Relaxed crystal structures

Na2Pb3I8 (C2/m), relaxed in r2SCAN+rVV10:
{"group": "C2/m", "cell": {"a": 14.65, "b": 9.187, "c": 7.907, "beta": 90.87}, "sites": [["Na", "4i", 0.2719, 0, 0.9843], ["Pb", "2a", 0, 0, 0], ["Pb", "4h", 0, 0.2534, 0.5], ["I", "4i", 0.1327, 0, 0.3289], ["I", "4i", 0.374, 0, 0.643], ["I", "8j", 0.1309, 0.2401, 0.833]]}

NaHgI3 (C2/c), relaxed in r2SCAN+rVV10:
{"group": "C2/c", "cell": {"a": 14.85, "b": 13.519, "c": 7.899, "beta": 101.31}, "sites": [["Na", "4e", 0, 0.0956, 0.25], ["Na", "4e", 0, 0.7382, 0.25], ["Hg", "8f", 0.1932, 0.4078, 0.2745], ["I", "8f", 0.1147, 0.0825, 0.6285], ["I", "8f", 0.1327, 0.2354, 0.1061], ["I", "8f", 0.1254, 0.4169, 0.5961]]}

Na2NbI6 (R-3), relaxed in r2SCAN+rVV10:
{"group": "R-3", "cell": {"a": 7.563, "c": 19.899}, "sites": [["Na", "6c", 0, 0, 0.3251], ["Nb", "3a", 0, 0, 0], ["I", "18f", 0.0167, 0.3085, 0.0842]]}

Na2Sn3I8 (C2/m), relaxed in r2SCAN+rVV10:
{"group": "C2/m", "cell": {"a": 14.576, "b": 9.041, "c": 7.831, "beta": 90.83}, "sites": [["Na", "4i", 0.2698, 0, 0.9818], ["Sn", "2a", 0, 0, 0], ["Sn", "4h", 0, 0.2531, 0.5], ["I", "4i", 0.1327, 0, 0.3252], ["I", "4i", 0.3762, 0, 0.639], ["I", "8j", 0.1281, 0.2418, 0.8322]]}

Na3HoI6 (C2), relaxed in r2SCAN+rVV10:
{"group": "C2", "cell": {"a": 7.739, "b": 13.327, "c": 7.681, "beta": 110.08}, "sites": [["Na", "2a", 0, 0, 0], ["Na", "2a", 0, 0.3352, 0], ["Na", "2b", 0, 0.4965, 0.5], ["Ho", "2a", 0, 0.6681, 0], ["I", "4c", 0.2429, 0.5094, 0.2466], ["I", "4c", 0.2359, 0.6678, 0.7584], ["I", "4c", 0.2425, 0.8264, 0.2462]]}

Na2NbI6 (P321), relaxed in r2SCAN+rVV10:
{"group": "P321", "cell": {"a": 12.98, "c": 6.901}, "sites": [["Nb", "1a", 0, 0, 0], ["Nb", "2d", "1/3", "2/3", 0.5173], ["Na", "3e", 0.3471, 0, 0], ["Na", "3f", 0.6808, 0, 0.5], ["I", "6g", 0.1108, 0.9073, 0.7638], ["I", "6g", 0.4179, 0.5486, 0.7547], ["I", "6g", 0.2389, 0.7754, 0.2797]]}
